Relaxed structures from a DFT study of C at the coincidence interface of Cu(111) with C-terminated 3C-SiC(-1-1-1)

They can include metastable forms and reference structures, such as a clean host or a free molecule. Learned potentials proposed many of the starting structures, and made any amorphous part.

A periodic cell (C37Cu91Si36), relaxed in r2SCAN with the first 31 atoms held:
164
Lattice="8.8487 2.1895 0 -6.3205 6.5684 0 0 0 24.6943" pbc="T T T"
C 0.001 0.001 20.831
C 5.888 1.471 20.833
C -2.095 2.19 20.832
C 0.859 2.926 20.833
C 3.794 3.65 20.831
C -1.263 5.11 20.837
C 1.683 5.849 20.832
C 4.634 6.554 20.833
C -3.376 7.291 20.832
Si -0.4 1.711 21.481
Si 2.542 2.426 21.503
Si 5.48 3.178 21.503
Si -2.523 3.886 21.495
Si 0.427 4.63 21.495
Si 3.36 5.346 21.503
Si -4.638 6.063 21.481
Si -1.692 6.813 21.495
Si 1.25 7.556 21.481
Cu 0.001 0.001 23.526
Cu -1.202 2.199 23.702
Cu 1.297 2.203 23.661
Cu 3.759 2.185 23.695
Cu 6.296 2.212 23.661
Cu 2.542 4.413 23.695
Cu 5.08 4.353 23.695
Cu -3.814 6.512 23.702
Cu 3.789 6.536 23.661
Cu 1.228 6.618 23.702
Cu -2.509 4.327 23.794
Cu 0.038 4.422 23.794
Cu -1.317 6.581 23.794
Cu 0.018 1.417 1.03
Cu -5.072 5.796 1.035
Cu 1.259 8.016 1.036
Cu 2.54 1.414 1.079
Cu 5.056 1.452 1.098
Cu -1.25 3.614 1.102
Cu 1.283 3.602 1.088
Cu 3.792 3.619 1.092
Cu 6.325 3.633 1.073
Cu -2.536 5.8 1.11
Cu -0.005 5.822 1.106
Cu 2.511 5.805 1.071
Cu 5.038 5.801 1.091
Cu 1.267 0.658 3.107
Cu 0.014 2.841 3.115
Cu 2.542 2.847 3.136
Cu -2.531 2.865 3.126
Cu 5.059 2.872 3.135
Cu 7.589 2.858 3.097
Cu -1.26 5.046 3.141
Cu 1.265 5.036 3.124
Cu -3.805 5.051 3.131
Cu 3.781 5.053 3.128
Cu -2.523 7.239 3.149
Cu 0 7.247 3.127
Cu 2.519 7.239 3.1
Cu -1.263 2.096 5.147
Cu 1.279 2.086 5.171
Cu 3.804 2.098 5.2
Cu 6.319 2.099 5.161
Cu -2.533 4.298 5.172
Cu 0.007 4.272 5.167
Cu 2.541 4.286 5.17
Cu 5.053 4.303 5.17
Cu -3.792 6.483 5.198
Cu -1.258 6.47 5.19
Cu 1.26 6.459 5.152
Cu 3.78 6.49 5.174
Cu 2.525 8.662 5.154
Cu 0.004 1.333 7.186
Cu 5.069 1.319 7.242
Cu -1.268 3.529 7.196
Cu 1.312 3.536 7.195
Cu 3.809 3.539 7.238
Cu 6.315 3.526 7.186
Cu -5.071 5.74 7.245
Cu 0.004 5.686 7.237
Cu 2.522 5.722 7.222
Cu 5.034 5.753 7.209
Cu 1.256 7.858 7.17
Cu 2.542 1.349 7.275
Cu -2.528 5.725 7.255
Cu 7.569 2.645 9.134
Cu 0.086 2.82 9.145
Cu -2.59 2.792 9.178
Cu 1.248 0.624 9.327
Cu 5.068 2.737 9.264
Cu 2.583 2.791 9.348
Cu -1.27 4.927 9.306
Cu 1.276 4.95 9.317
Cu -3.811 5.012 9.308
Cu 3.761 5 9.273
Cu -2.503 7.147 9.348
Cu 0.005 7.086 9.316
Cu 2.532 7.145 9.312
Cu -1.137 1.916 10.889
Cu 6.278 1.949 11.343
Cu 4.852 4.119 11.278
Cu 2.52 8.604 11.343
Cu 1.224 2.099 11.39
Cu -0.068 4.135 11.406
Cu -2.578 4.186 11.362
Cu -1.233 6.295 11.406
Cu 1.318 6.343 11.362
Cu -3.782 6.47 11.39
Cu 3.852 6.478 11.386
Cu 3.747 1.964 11.476
Cu 2.492 4.235 11.454
C 6.476 4.543 12.13
C -0.005 0.04 13.324
C 2.961 0.774 13.264
C 5.91 1.497 13.298
C 0.825 2.957 13.26
C 3.8 3.683 13.259
C -4.203 4.431 13.3
C -1.257 5.136 13.257
C 1.699 5.863 13.293
C -2.127 2.23 13.478
Si -0.368 1.719 13.948
Si 2.517 2.47 13.872
Si 0.431 4.66 13.889
Si 3.383 5.391 13.88
Si -4.637 6.133 13.888
Si -1.679 6.849 13.884
Si 1.273 7.57 13.882
Si 5.424 3.139 13.967
Si -2.542 4.011 13.98
C -0.416 1.73 15.823
C 2.529 2.459 15.786
C 5.47 3.179 15.835
C -2.524 3.933 15.843
C 0.423 4.645 15.793
C 3.382 5.376 15.79
C -4.625 6.115 15.801
C -1.683 6.834 15.795
C 1.268 7.561 15.797
Si 1.273 1.241 16.433
Si 4.204 1.959 16.436
Si 7.169 2.688 16.432
Si -0.831 3.436 16.442
Si 2.112 4.162 16.415
Si 5.054 4.891 16.44
Si -2.949 5.635 16.447
Si 0.004 6.348 16.422
Si 2.956 7.081 16.415
C 1.268 1.232 18.32
C 4.208 1.956 18.322
C 7.166 2.689 18.319
C -0.835 3.423 18.325
C 2.111 4.154 18.31
C 5.061 4.878 18.324
C -2.949 5.611 18.329
C -0.001 6.341 18.315
C 2.954 7.069 18.31
Si 0.004 0.012 18.936
Si 5.897 1.475 18.943
Si -2.098 2.203 18.945
Si 0.853 2.935 18.944
Si 3.793 3.662 18.944
Si -4.214 4.388 18.946
Si 1.685 5.856 18.939
Si 2.948 0.739 18.951
Si -1.261 5.124 18.952

A periodic cell (C37Cu90Si36), relaxed in r2SCAN with the first 31 atoms held:
163
Lattice="8.8487 2.1895 0 -6.3205 6.5684 0 0 0 24.6943" pbc="T T T"
C 0.001 0.001 20.831
C 5.888 1.471 20.833
C -2.095 2.19 20.832
C 0.859 2.926 20.833
C 3.794 3.65 20.831
C -1.263 5.11 20.837
C 1.683 5.849 20.832
C 4.634 6.554 20.833
C -3.376 7.291 20.832
Si -0.4 1.711 21.481
Si 2.542 2.426 21.503
Si 5.48 3.178 21.503
Si -2.523 3.886 21.495
Si 0.427 4.63 21.495
Si 3.36 5.346 21.503
Si -4.638 6.063 21.481
Si -1.692 6.813 21.495
Si 1.25 7.556 21.481
Cu 0.001 0.001 23.526
Cu -1.202 2.199 23.702
Cu 1.297 2.203 23.661
Cu 3.759 2.185 23.695
Cu 6.296 2.212 23.661
Cu 2.542 4.413 23.695
Cu 5.08 4.353 23.695
Cu -3.814 6.512 23.702
Cu 3.789 6.536 23.661
Cu 1.228 6.618 23.702
Cu -2.509 4.327 23.794
Cu 0.038 4.422 23.794
Cu -1.317 6.581 23.794
Cu 1.283 8.08 1.049
Cu 0.035 1.487 1.057
Cu 2.555 1.479 1.09
Cu 5.078 1.512 1.108
Cu -1.232 3.678 1.127
Cu 1.297 3.669 1.115
Cu 3.809 3.682 1.109
Cu 6.345 3.698 1.093
Cu -5.051 5.858 1.057
Cu -2.519 5.858 1.121
Cu 0.016 5.883 1.121
Cu 2.53 5.868 1.095
Cu 5.054 5.861 1.119
Cu 1.301 0.782 3.138
Cu 7.628 2.985 3.139
Cu 0.044 7.37 3.149
Cu 2.56 7.364 3.139
Cu -2.494 2.98 3.173
Cu 0.043 2.969 3.172
Cu 2.569 2.967 3.168
Cu 5.097 2.991 3.16
Cu -3.763 5.16 3.164
Cu -1.225 5.165 3.179
Cu 1.297 5.16 3.173
Cu 3.809 5.162 3.172
Cu -2.486 7.358 3.157
Cu 0.053 0.097 5.216
Cu -1.208 2.277 5.238
Cu 1.317 2.27 5.233
Cu 3.855 2.274 5.215
Cu 6.379 2.283 5.208
Cu -2.467 4.459 5.237
Cu 2.565 4.45 5.244
Cu 5.103 4.471 5.221
Cu 3.838 6.65 5.213
Cu -3.738 6.653 5.204
Cu -1.202 6.66 5.211
Cu 1.319 6.657 5.211
Cu 0.052 4.454 5.251
Cu 0.074 1.594 7.323
Cu 2.61 1.57 7.261
Cu 5.141 1.581 7.276
Cu 3.871 3.765 7.273
Cu 6.389 3.772 7.279
Cu -4.989 5.941 7.25
Cu 2.593 5.941 7.278
Cu -2.458 5.956 7.261
Cu 0.07 5.955 7.274
Cu 5.126 5.954 7.289
Cu 1.337 8.149 7.27
Cu -1.173 3.746 7.358
Cu 1.313 3.735 7.351
Cu 1.372 0.829 9.289
Cu 2.674 3.042 9.318
Cu 7.67 3.081 9.33
Cu 1.323 5.237 9.325
Cu -3.715 5.272 9.336
Cu -1.215 5.274 9.317
Cu 0.104 7.435 9.343
Cu 2.611 7.437 9.331
Cu -2.428 7.466 9.327
Cu -2.46 3.088 9.367
Cu 5.171 3.08 9.353
Cu 3.855 5.249 9.356
Cu 0.31 2.948 9.831
Cu 0.084 0.2 11.338
Cu -3.725 6.914 11.35
Cu -1.367 2.327 11.426
Cu 6.39 2.31 11.403
Cu 3.817 2.465 11.424
Cu 2.424 4.474 11.405
Cu -2.522 4.683 11.447
Cu -0.135 4.757 11.408
Cu 1.396 6.692 11.387
Cu 3.907 6.773 11.376
Cu -1.22 6.882 11.415
Cu 5.052 4.566 11.462
C 0.522 2.963 11.849
C 0.812 2.868 13.243
C 3.767 3.629 13.216
C 6.723 4.351 13.309
C -1.271 5.091 13.261
C 1.683 5.797 13.255
C 4.644 6.547 13.271
C -3.376 7.282 13.281
C -0.429 7.995 13.254
C 2.526 8.729 13.311
Si -0.468 1.632 13.927
Si 2.543 2.4 13.872
Si 5.455 3.128 13.866
Si -2.533 3.867 13.895
Si 0.404 4.638 13.918
Si 3.372 5.335 13.858
Si -4.638 6.061 13.871
Si -1.698 6.795 13.892
Si 1.259 7.513 13.871
C -0.429 1.688 15.807
C 2.511 2.423 15.77
C 5.462 3.142 15.777
C -2.532 3.88 15.794
C 0.413 4.601 15.795
C 3.367 5.334 15.771
C -4.636 6.065 15.787
C -1.691 6.796 15.791
C 1.255 7.518 15.783
Si 1.26 1.195 16.414
Si 4.201 1.931 16.411
Si 7.149 2.652 16.413
Si -0.854 3.39 16.428
Si 2.107 4.125 16.411
Si 5.05 4.849 16.408
Si -2.957 5.581 16.42
Si -0.008 6.315 16.422
Si 2.946 7.039 16.405
C 1.262 1.208 18.307
C 4.203 1.937 18.306
C 7.157 2.666 18.306
C -0.842 3.399 18.316
C 2.105 4.131 18.305
C 5.056 4.853 18.305
C -2.953 5.583 18.313
C -0.006 6.318 18.312
C 2.947 7.045 18.303
Si 0.847 2.913 18.938
Si 3.79 3.642 18.937
Si 6.743 4.371 18.938
Si -1.268 5.102 18.947
Si 1.681 5.836 18.938
Si 4.63 6.555 18.937
Si -3.376 7.285 18.939
Si -0.43 8.025 18.938
Si 2.525 8.749 18.928

A periodic cell (C37Cu90Si36), relaxed in r2SCAN with the first 31 atoms held:
163
Lattice="8.8487 2.1895 0 -6.3205 6.5684 0 0 0 24.6943" pbc="T T T"
C 0.001 0.001 20.831
C 5.888 1.471 20.833
C -2.095 2.19 20.832
C 0.859 2.926 20.833
C 3.794 3.65 20.831
C -1.263 5.11 20.837
C 1.683 5.849 20.832
C 4.634 6.554 20.833
C -3.376 7.291 20.832
Si -0.4 1.711 21.481
Si 2.542 2.426 21.503
Si 5.48 3.178 21.503
Si -2.523 3.886 21.495
Si 0.427 4.63 21.495
Si 3.36 5.346 21.503
Si -4.638 6.063 21.481
Si -1.692 6.813 21.495
Si 1.25 7.556 21.481
Cu 0.001 0.001 23.526
Cu -1.202 2.199 23.702
Cu 1.297 2.203 23.661
Cu 3.759 2.185 23.695
Cu 6.296 2.212 23.661
Cu 2.542 4.413 23.695
Cu 5.08 4.353 23.695
Cu -3.814 6.512 23.702
Cu 3.789 6.536 23.661
Cu 1.228 6.618 23.702
Cu -2.509 4.327 23.794
Cu 0.038 4.422 23.794
Cu -1.317 6.581 23.794
Cu 0.043 1.44 1.05
Cu 2.565 1.434 1.094
Cu 5.085 1.469 1.111
Cu -1.226 3.635 1.121
Cu 1.306 3.626 1.108
Cu 3.818 3.636 1.107
Cu 6.353 3.652 1.093
Cu -5.046 5.816 1.056
Cu -2.511 5.816 1.123
Cu 0.023 5.841 1.121
Cu 2.537 5.824 1.091
Cu 5.062 5.816 1.11
Cu 1.288 8.035 1.053
Cu 1.314 0.7 3.139
Cu 7.642 2.897 3.136
Cu 2.571 7.277 3.139
Cu -2.48 2.897 3.162
Cu 0.058 2.885 3.157
Cu 2.586 2.885 3.162
Cu 5.112 2.905 3.163
Cu -3.755 5.078 3.156
Cu -1.211 5.084 3.171
Cu 1.312 5.079 3.167
Cu 3.828 5.081 3.163
Cu -2.469 7.272 3.166
Cu 0.055 7.287 3.158
Cu -1.194 2.149 5.216
Cu 3.872 2.146 5.215
Cu 1.342 2.15 5.221
Cu 6.398 2.158 5.218
Cu -2.454 4.345 5.212
Cu 0.075 4.335 5.23
Cu 2.595 4.335 5.227
Cu 5.123 4.347 5.215
Cu -6.245 6.53 5.211
Cu -3.717 6.525 5.206
Cu -1.178 6.529 5.229
Cu 1.338 6.531 5.22
Cu 3.854 6.527 5.217
Cu 0.095 1.411 7.274
Cu 2.629 1.39 7.268
Cu 5.153 1.412 7.282
Cu -1.169 3.597 7.285
Cu 1.362 3.604 7.307
Cu 3.89 3.588 7.266
Cu 6.403 3.606 7.287
Cu -4.952 5.786 7.267
Cu -2.419 5.786 7.284
Cu 0.117 5.78 7.307
Cu 2.622 5.784 7.293
Cu 5.163 5.8 7.26
Cu 1.362 7.984 7.275
Cu 1.369 0.657 9.337
Cu 0.114 2.847 9.344
Cu 2.65 2.801 9.306
Cu 7.674 2.86 9.34
Cu 3.957 5.044 9.282
Cu 0.127 7.235 9.332
Cu 2.643 7.261 9.321
Cu -2.414 2.879 9.352
Cu 5.154 2.856 9.377
Cu -1.109 5.038 9.359
Cu -3.672 5.055 9.356
Cu 1.435 5.084 9.434
Cu -2.382 7.211 9.357
Cu 2.88 4.127 11.325
Cu 2.591 8.675 11.344
Cu 6.429 2.006 11.38
Cu -1.191 2.126 11.389
Cu 1.328 2.116 11.4
Cu 0.281 4.298 11.421
Cu -2.371 4.368 11.413
Cu -1.005 6.404 11.437
Cu -3.682 6.523 11.386
Cu 3.844 6.491 11.363
Cu 3.945 1.987 11.474
Cu 5.266 4.292 11.473
C 1.902 5.665 11.903
C -1.275 5.13 13.233
C -0.014 0.016 13.313
C 2.941 0.761 13.264
C 0.813 2.94 13.266
C 3.778 3.67 13.258
C -4.228 4.406 13.285
C 6.71 4.395 13.257
C 1.675 5.854 13.283
C -0.431 8.014 13.258
Si -0.446 1.714 13.876
Si 2.505 2.456 13.869
Si 5.468 3.158 13.868
Si -2.544 3.908 13.879
Si 0.367 4.608 13.924
Si 3.418 5.362 13.924
Si -4.648 6.108 13.874
Si -1.707 6.824 13.883
Si 1.25 7.596 13.899
C -0.44 1.718 15.787
C 2.514 2.449 15.778
C 5.466 3.169 15.778
C -2.535 3.907 15.785
C 0.408 4.635 15.8
C 3.361 5.363 15.801
C -4.64 6.098 15.788
C -1.697 6.82 15.786
C 1.253 7.545 15.789
Si 1.251 1.23 16.408
Si 4.199 1.956 16.409
Si 7.152 2.686 16.413
Si -0.857 3.412 16.425
Si 2.097 4.143 16.422
Si 5.056 4.872 16.416
Si -2.961 5.607 16.417
Si -0.016 6.34 16.423
Si 2.945 7.074 16.416
C 1.258 1.225 18.305
C 4.203 1.952 18.305
C 7.157 2.682 18.306
C -0.845 3.414 18.314
C 2.102 4.146 18.311
C 5.055 4.868 18.308
C -2.956 5.598 18.311
C -0.009 6.335 18.313
C 2.944 7.063 18.308
Si -0.005 0.007 18.931
Si 2.941 0.731 18.937
Si 5.889 1.47 18.939
Si -2.106 2.195 18.94
Si 0.843 2.926 18.94
Si 3.788 3.654 18.939
Si -1.27 5.115 18.947
Si 1.677 5.85 18.939
Si 4.629 6.569 18.938

A slab (C37Cu91Si36, net moment 4.9 μB), relaxed in r2SCAN with the first 31 atoms held:
164
Lattice="8.8487 2.1895 0 -6.3205 6.5684 0 0 0 35.66" pbc="T T F"
C 0.001 0 13.914
C 5.888 1.47 13.917
C -2.095 2.189 13.915
C 0.859 2.925 13.917
C 3.794 3.649 13.915
C -1.263 5.109 13.92
C 1.683 5.848 13.915
C 4.634 6.553 13.917
C -3.376 7.29 13.915
Si -0.4 1.71 14.564
Si 2.542 2.425 14.586
Si 5.479 3.177 14.586
Si -2.523 3.885 14.578
Si 0.427 4.629 14.578
Si 3.36 5.345 14.586
Si -4.638 6.062 14.564
Si -1.692 6.812 14.578
Si 1.25 7.555 14.564
Cu 0.001 0 16.609
Cu 1.297 2.202 16.744
Cu 6.296 2.211 16.744
Cu 3.789 6.535 16.744
Cu -1.202 2.198 16.786
Cu 3.759 2.184 16.779
Cu 2.542 4.412 16.779
Cu 5.08 4.352 16.779
Cu -3.814 6.511 16.786
Cu 1.227 6.617 16.786
Cu -2.509 4.326 16.877
Cu 0.038 4.421 16.877
Cu -1.317 6.58 16.877
C 5.063 4.849 5.965
C 5.897 1.473 6.375
C 0.84 2.938 6.417
C 3.976 3.834 6.372
C 6.497 4.457 6.373
C 4.699 6.321 6.379
C -3.351 7.295 6.426
C 2.516 8.746 6.426
C -1.261 5.124 6.555
C 1.68 5.852 6.554
Si -0.494 1.724 6.79
Si 2.587 2.487 6.79
Si -4.616 6.013 6.795
Si -1.638 6.865 6.914
Si 1.2 7.567 6.913
Si 0.423 4.624 6.954
Si 5.513 3.026 7.085
Si -2.476 3.95 7.141
Si 3.302 5.38 7.14
C -0.453 1.714 8.773
C 2.555 2.459 8.774
C -4.624 6.048 8.774
C 5.479 3.163 8.938
C 0.425 4.619 8.893
C -1.692 6.808 8.877
C 1.274 7.542 8.876
C -2.524 3.893 8.971
C 3.373 5.353 8.97
Si 1.266 1.216 9.373
Si 4.206 1.937 9.5
Si 7.176 2.672 9.498
Si -0.826 3.395 9.515
Si 2.103 4.121 9.514
Si -2.953 5.614 9.511
Si -0.001 6.335 9.498
Si 2.947 7.075 9.509
Si 5.062 4.856 9.562
C 1.266 1.216 11.319
C 4.203 1.945 11.393
C 7.173 2.68 11.391
C -0.83 3.399 11.4
C 2.108 4.129 11.399
C 5.061 4.862 11.428
C -2.958 5.597 11.399
C -0.001 6.329 11.393
C 2.956 7.064 11.397
Si 0.009 0.008 12.008
Si 2.939 0.728 12.015
Si 5.897 1.465 12.02
Si -2.095 2.187 12.034
Si 0.853 2.908 12.018
Si 3.792 3.645 12.035
Si -1.263 5.11 12.027
Si 1.685 5.844 12.022
Si 4.634 6.568 12.035
Cu 0.017 1.449 18.832
Cu -5.07 5.824 18.832
Cu 1.263 8.043 18.833
Cu 2.539 1.443 18.871
Cu 5.059 1.477 18.89
Cu -1.25 3.643 18.9
Cu 1.282 3.633 18.89
Cu 3.793 3.645 18.887
Cu 6.327 3.66 18.87
Cu -2.536 5.824 18.9
Cu -0.003 5.848 18.9
Cu 2.513 5.833 18.87
Cu 5.038 5.826 18.889
Cu 1.262 0.716 20.917
Cu -2.532 2.914 20.944
Cu 0.008 2.903 20.938
Cu 2.535 2.902 20.945
Cu 5.059 2.921 20.945
Cu 7.588 2.915 20.918
Cu -3.806 5.099 20.937
Cu 1.262 5.098 20.946
Cu 3.78 5.099 20.945
Cu -2.526 7.291 20.945
Cu 0.002 7.302 20.94
Cu 2.521 7.295 20.918
Cu -1.265 5.101 20.953
Cu -1.268 2.176 22.997
Cu 1.261 2.17 22.998
Cu 3.792 2.175 23.006
Cu 6.32 2.181 22.998
Cu -2.538 4.368 23.002
Cu -0.006 4.362 23.002
Cu 2.52 4.361 23.005
Cu 5.049 4.37 23.005
Cu -3.8 6.555 22.997
Cu -1.266 6.558 23.002
Cu 1.259 6.557 22.997
Cu 3.779 6.555 22.998
Cu 2.523 8.744 22.992
Cu -0.008 1.444 25.064
Cu 2.521 1.444 25.066
Cu 5.051 1.445 25.066
Cu -1.275 3.634 25.065
Cu 1.253 3.631 25.066
Cu 3.783 3.635 25.067
Cu 6.312 3.636 25.064
Cu -5.066 5.824 25.063
Cu -2.537 5.826 25.065
Cu -0.008 5.823 25.065
Cu 2.518 5.823 25.064
Cu 5.045 5.827 25.065
Cu 1.256 8.014 25.064
Cu 1.253 0.707 27.121
Cu -2.542 2.898 27.122
Cu -0.014 2.896 27.122
Cu 2.515 2.898 27.122
Cu 5.044 2.898 27.122
Cu 7.572 2.898 27.12
Cu -3.804 5.089 27.122
Cu -1.276 5.086 27.123
Cu 1.252 5.085 27.123
Cu 3.78 5.088 27.122
Cu -2.538 7.277 27.123
Cu -0.01 7.275 27.123
Cu 2.516 7.276 27.121
Cu -1.278 2.165 29.164
Cu 1.251 2.166 29.164
Cu 3.779 2.166 29.164
Cu 6.308 2.164 29.163
Cu -2.54 4.356 29.165
Cu -0.013 4.354 29.166
Cu 2.516 4.355 29.165
Cu 5.043 4.355 29.164
Cu -3.804 6.546 29.164
Cu -1.276 6.544 29.166
Cu 1.253 6.544 29.165
Cu 3.781 6.546 29.163
Cu 2.516 8.734 29.163

A slab (C37Cu91Si36, net moment 4.9 μB), relaxed in r2SCAN with the first 31 atoms held:
164
Lattice="8.8487 2.1895 0 -6.3205 6.5684 0 0 0 35.66" pbc="T T F"
C 0.001 0 13.914
C 5.888 1.47 13.917
C -2.095 2.189 13.915
C 0.859 2.925 13.917
C 3.794 3.649 13.915
C -1.263 5.109 13.92
C 1.683 5.848 13.915
C 4.634 6.553 13.917
C -3.376 7.29 13.915
Si -0.4 1.71 14.564
Si 2.542 2.425 14.586
Si 5.479 3.177 14.586
Si -2.523 3.885 14.578
Si 0.427 4.629 14.578
Si 3.36 5.345 14.586
Si -4.638 6.062 14.564
Si -1.692 6.812 14.578
Si 1.25 7.555 14.564
Cu 0.001 0 16.609
Cu 1.297 2.202 16.744
Cu 6.296 2.211 16.744
Cu 3.789 6.535 16.744
Cu -1.202 2.198 16.786
Cu 3.759 2.184 16.779
Cu 2.542 4.412 16.779
Cu 5.08 4.352 16.779
Cu -3.814 6.511 16.786
Cu 1.227 6.617 16.786
Cu -2.509 4.326 16.877
Cu 0.038 4.421 16.877
Cu -1.317 6.58 16.877
C 2.135 7.291 5.851
C 0.839 2.921 6.281
C 1.768 6.055 6.292
C 2.483 8.532 6.291
C 5.811 1.484 6.401
C 2.895 0.735 6.513
C 3.745 3.674 6.513
C 6.744 4.34 6.469
C -4.148 4.36 6.514
C -1.242 5.141 6.47
Si -0.383 1.718 6.798
Si 0.447 4.59 6.798
Si 2.449 2.456 6.893
Si 5.442 3.146 6.928
Si -2.469 3.875 6.932
Si -1.707 6.844 6.928
Si 3.444 5.37 7.006
Si -4.583 6.028 7.006
Si 0.94 7.634 7.239
C -0.41 1.662 8.786
C 0.454 4.653 8.787
C 2.527 2.434 8.859
C 5.469 3.177 8.882
C -2.508 3.886 8.872
C 3.367 5.366 8.892
C -4.647 6.073 8.891
C -1.702 6.803 8.882
C 1.257 7.544 8.992
Si -0.805 3.396 9.429
Si 1.265 1.223 9.48
Si 4.203 1.948 9.491
Si 7.155 2.719 9.524
Si 2.105 4.131 9.482
Si 5.069 4.868 9.505
Si -2.942 5.585 9.505
Si -0.032 6.295 9.527
Si 2.958 7.053 9.542
C 1.264 1.216 11.38
C 4.21 1.946 11.39
C 7.164 2.687 11.403
C -0.823 3.403 11.353
C 2.108 4.141 11.382
C 5.06 4.869 11.396
C -2.953 5.585 11.396
C -0.008 6.32 11.405
C 2.951 7.055 11.412
Si 0.002 0.006 12.022
Si 5.892 1.466 12.025
Si -2.095 2.201 12.021
Si 0.853 2.919 12.017
Si 3.793 3.649 12.021
Si -1.265 5.097 12.027
Si 1.681 5.838 12.029
Si 4.635 6.563 12.034
Si -3.372 7.293 12.02
Cu 0.018 1.449 18.832
Cu -5.07 5.824 18.832
Cu 1.263 8.044 18.833
Cu 2.539 1.443 18.87
Cu 5.059 1.477 18.889
Cu -1.25 3.643 18.9
Cu 1.282 3.633 18.889
Cu 3.793 3.646 18.887
Cu 6.327 3.66 18.871
Cu -2.536 5.824 18.9
Cu -0.003 5.848 18.901
Cu 2.514 5.834 18.871
Cu 5.038 5.827 18.889
Cu 1.262 0.717 20.917
Cu -2.532 2.915 20.944
Cu 0.008 2.903 20.937
Cu 2.535 2.903 20.945
Cu 5.059 2.922 20.946
Cu 7.588 2.916 20.918
Cu -3.806 5.099 20.937
Cu 1.263 5.098 20.946
Cu 3.78 5.099 20.945
Cu -2.526 7.291 20.945
Cu 0.002 7.302 20.94
Cu 2.521 7.295 20.918
Cu -1.265 5.101 20.953
Cu -1.268 2.176 22.996
Cu 1.261 2.171 22.998
Cu 3.792 2.176 23.005
Cu 6.32 2.182 22.998
Cu -2.538 4.369 23.002
Cu -0.005 4.363 23.002
Cu 2.52 4.361 23.005
Cu 5.049 4.37 23.005
Cu -3.8 6.555 22.997
Cu -1.266 6.558 23.002
Cu 1.259 6.557 22.997
Cu 3.779 6.556 22.998
Cu 2.523 8.745 22.992
Cu -0.008 1.445 25.063
Cu 2.521 1.445 25.065
Cu 5.052 1.446 25.066
Cu -1.274 3.634 25.065
Cu 1.253 3.632 25.066
Cu 3.783 3.635 25.067
Cu 6.312 3.637 25.064
Cu -5.066 5.824 25.063
Cu -2.537 5.826 25.065
Cu -0.008 5.824 25.065
Cu 2.518 5.823 25.064
Cu 5.046 5.827 25.065
Cu 1.257 8.014 25.063
Cu 1.253 0.708 27.12
Cu -2.542 2.899 27.121
Cu -0.014 2.896 27.122
Cu 2.515 2.898 27.122
Cu 5.045 2.898 27.121
Cu 7.572 2.898 27.12
Cu -3.803 5.089 27.122
Cu -1.275 5.087 27.123
Cu 1.252 5.086 27.123
Cu 3.78 5.089 27.121
Cu -2.538 7.278 27.123
Cu -0.01 7.276 27.123
Cu 2.516 7.277 27.121
Cu -1.278 2.166 29.163
Cu 1.251 2.166 29.163
Cu 3.78 2.166 29.164
Cu 6.308 2.165 29.163
Cu -2.54 4.356 29.165
Cu -0.012 4.355 29.165
Cu 2.516 4.356 29.164
Cu 5.043 4.355 29.163
Cu -3.803 6.546 29.164
Cu -1.275 6.544 29.165
Cu 1.253 6.544 29.164
Cu 3.781 6.546 29.163
Cu 2.516 8.735 29.162
